Relaxed structures: F-43m BP(110) on P3121 Se(10-10)

3 cells of BP(110) on 2 of Se(10-10), with [001] along [1-210]; the film is strained by +4.8% and −4.8% in the plane and +0.5% along its normal. The learned potential PET-MAD placed the film on the substrate, for up to three pairs of terminations. DFT then relaxed up to 6 Å on each side of the interface, with the rest of the substrate held and the rest of the film rigid, and the same atoms of each slab alone.

The interface (42 B, 42 P and 36 Se atoms), relaxed in r2SCAN+rVV10:
120
Lattice="4.312 0 0 0 10.0624 0 0 0 57.6" pbc="T T F"
Se 2.602 4.926 6.631
Se 2.602 9.957 6.631
Se 1.185 1.598 7.411
Se 1.185 6.629 7.411
Se 2.619 3.26 8.326
Se 2.619 8.291 8.326
Se 0.456 5.018 10.511
Se 0.456 10.05 10.511
Se 3.33 1.677 11.356
Se 3.33 6.708 11.356
Se 0.491 3.354 12.206
Se 0.491 8.385 12.206
Se 2.647 0 14.239
Se 2.647 5.031 14.239
Se 1.174 1.677 15.09
Se 1.174 6.708 15.09
Se 2.647 3.354 15.941
Se 2.647 8.385 15.941
Se 0.491 0 17.973
Se 0.491 5.031 17.973
Se 3.33 1.677 18.824
Se 3.33 6.708 18.824
Se 0.491 3.354 19.675
Se 0.491 8.385 19.675
Se 2.647 0 21.708
Se 2.647 5.031 21.708
Se 1.175 1.685 22.488
Se 1.152 6.69 22.563
Se 2.581 3.369 23.402
Se 2.539 8.4 23.427
Se 3.554 0.825 25.357
Se 1.315 1.021 26.438
Se 2.012 4.521 26.982
Se 2.396 6.649 27.981
Se 3.065 3.028 28.494
Se 3.2 9.3 28.663
B 1.439 6.489 29.801
P 0.656 1.405 29.994
B 1.703 3.091 30.037
P 0.532 4.697 29.953
P 0.48 8.267 30.087
B 1.742 9.768 30.099
P 2.66 6.461 31.539
B 3.865 1.414 31.646
B 3.786 4.777 31.585
P 2.754 3.086 31.666
B 3.756 8.142 31.694
P 2.748 9.827 31.728
P 0.56 4.789 33.234
B 1.632 6.45 33.22
P 0.579 1.43 33.288
B 1.636 3.106 33.258
P 0.565 8.117 33.276
B 1.626 9.815 33.295
B 3.78 1.43 34.883
P 2.719 3.111 34.879
B 3.789 4.781 34.863
P 2.719 6.45 34.859
B 3.785 8.126 34.881
P 2.723 9.806 34.892
P 0.565 1.424 36.489
B 1.626 3.101 36.49
P 0.565 4.778 36.489
B 1.626 6.455 36.49
P 0.565 8.132 36.489
B 1.626 9.809 36.49
B 3.782 1.424 38.099
P 2.721 3.101 38.098
B 3.782 4.778 38.099
P 2.721 6.455 38.098
B 3.782 8.133 38.099
P 2.721 9.809 38.098
P 0.565 1.424 39.706
B 1.626 3.101 39.707
P 0.565 4.778 39.706
B 1.626 6.455 39.707
P 0.565 8.132 39.706
B 1.626 9.809 39.707
B 3.782 1.424 41.316
P 2.721 3.101 41.315
B 3.782 4.778 41.316
P 2.721 6.455 41.315
B 3.782 8.133 41.316
P 2.721 9.809 41.315
P 0.565 1.424 42.924
B 1.626 3.101 42.924
P 0.565 4.778 42.924
B 1.626 6.455 42.924
P 0.565 8.132 42.924
B 1.626 9.809 42.924
B 3.782 1.424 44.533
P 2.721 3.101 44.532
B 3.782 4.778 44.533
P 2.721 6.455 44.532
B 3.782 8.133 44.533
P 2.721 9.809 44.532
P 0.565 1.424 46.141
B 1.626 3.101 46.142
P 0.565 4.778 46.141
B 1.626 6.455 46.142
P 0.565 8.132 46.141
B 1.626 9.809 46.142
B 3.782 1.426 47.746
B 3.782 4.78 47.746
B 3.782 8.134 47.746
P 2.716 3.103 47.765
P 2.716 6.457 47.765
P 2.716 9.811 47.765
P 0.579 1.425 49.372
B 1.631 3.102 49.404
P 0.579 4.779 49.372
B 1.631 6.456 49.404
P 0.579 8.134 49.372
B 1.631 9.81 49.404
B 3.547 1.429 50.699
B 3.547 4.783 50.699
B 3.547 8.137 50.699
P 2.644 3.104 51.155
P 2.644 6.458 51.155
P 2.644 9.812 51.155

The slab of P3121 Se(10-10) alone (36 Se atoms), relaxed in r2SCAN+rVV10:
36
Lattice="4.312 0 0 0 10.0624 0 0 0 34.56" pbc="T T F"
Se 2.602 4.926 6.943
Se 2.602 9.957 6.943
Se 1.185 1.598 7.723
Se 1.185 6.629 7.723
Se 2.619 3.26 8.638
Se 2.619 8.291 8.638
Se 0.456 5.018 10.823
Se 0.456 10.05 10.823
Se 3.33 1.677 11.668
Se 3.33 6.708 11.668
Se 0.491 3.354 12.518
Se 0.491 8.385 12.518
Se 2.647 0 14.551
Se 2.647 5.031 14.551
Se 1.174 1.677 15.402
Se 1.174 6.708 15.402
Se 2.647 3.354 16.253
Se 2.647 8.385 16.253
Se 0.491 0 18.285
Se 0.491 5.031 18.285
Se 3.33 1.677 19.136
Se 3.33 6.708 19.136
Se 0.491 3.354 19.987
Se 0.491 8.385 19.987
Se 2.647 0 22.02
Se 2.647 5.031 22.02
Se 1.179 1.682 22.88
Se 1.179 6.713 22.88
Se 2.638 3.366 23.73
Se 2.638 8.398 23.73
Se 0.476 0.07 25.863
Se 0.476 5.101 25.863
Se 3.335 1.757 26.741
Se 3.335 6.788 26.741
Se 0.449 3.456 27.565
Se 0.449 8.487 27.565

The strained slab of F-43m BP(110) alone (42 B and 42 P atoms), relaxed in r2SCAN+rVV10:
84
Lattice="4.312 0 0 0 10.0624 0 0 0 34.56" pbc="T T F"
P 0.442 1.407 6.618
P 0.442 4.761 6.617
P 0.443 8.115 6.618
B 1.349 3.084 7.092
B 1.349 6.438 7.092
B 1.35 9.792 7.092
B 3.76 1.407 8.389
P 2.705 3.084 8.413
B 3.76 4.761 8.389
P 2.706 6.438 8.412
B 3.76 8.115 8.39
P 2.706 9.792 8.413
P 0.538 1.406 10.017
B 1.601 3.084 10.043
P 0.538 4.762 10.017
B 1.602 6.439 10.044
P 0.538 8.116 10.017
B 1.603 9.792 10.044
B 3.764 1.407 11.643
P 2.7 3.084 11.648
B 3.764 4.76 11.643
P 2.7 6.438 11.648
B 3.764 8.115 11.643
P 2.701 9.792 11.648
P 0.543 1.406 13.259
B 1.604 3.083 13.26
P 0.543 4.76 13.259
B 1.604 6.438 13.26
P 0.543 8.115 13.259
B 1.604 9.792 13.26
B 3.76 1.407 14.868
P 2.699 3.083 14.867
B 3.76 4.761 14.868
P 2.699 6.437 14.867
B 3.76 8.115 14.868
P 2.699 9.792 14.867
P 0.543 1.406 16.476
B 1.604 3.083 16.477
P 0.543 4.76 16.476
B 1.604 6.438 16.477
P 0.543 8.115 16.476
B 1.604 9.792 16.477
B 3.76 1.407 18.085
P 2.699 3.083 18.085
B 3.76 4.761 18.085
P 2.699 6.437 18.085
B 3.76 8.115 18.085
P 2.699 9.792 18.085
P 0.543 1.406 19.693
B 1.604 3.083 19.694
P 0.543 4.76 19.693
B 1.604 6.438 19.694
P 0.543 8.115 19.693
B 1.604 9.792 19.694
B 3.76 1.407 21.303
P 2.699 3.083 21.302
B 3.76 4.761 21.303
P 2.699 6.437 21.302
B 3.76 8.115 21.303
P 2.699 9.792 21.302
P 0.543 1.406 22.911
B 1.604 3.083 22.911
P 0.543 4.76 22.911
B 1.604 6.438 22.911
P 0.543 8.115 22.911
B 1.604 9.792 22.911
B 3.76 1.408 24.516
P 2.694 3.085 24.534
B 3.76 4.762 24.516
P 2.694 6.439 24.534
B 3.76 8.116 24.516
P 2.694 9.793 24.534
P 0.557 1.408 26.142
P 0.557 4.762 26.142
P 0.557 8.116 26.142
B 1.609 3.084 26.174
B 1.609 6.438 26.174
B 1.609 9.792 26.174
B 3.525 1.411 27.469
B 3.525 4.765 27.469
B 3.525 8.12 27.469
P 2.622 3.086 27.924
P 2.622 6.44 27.924
P 2.622 9.795 27.924
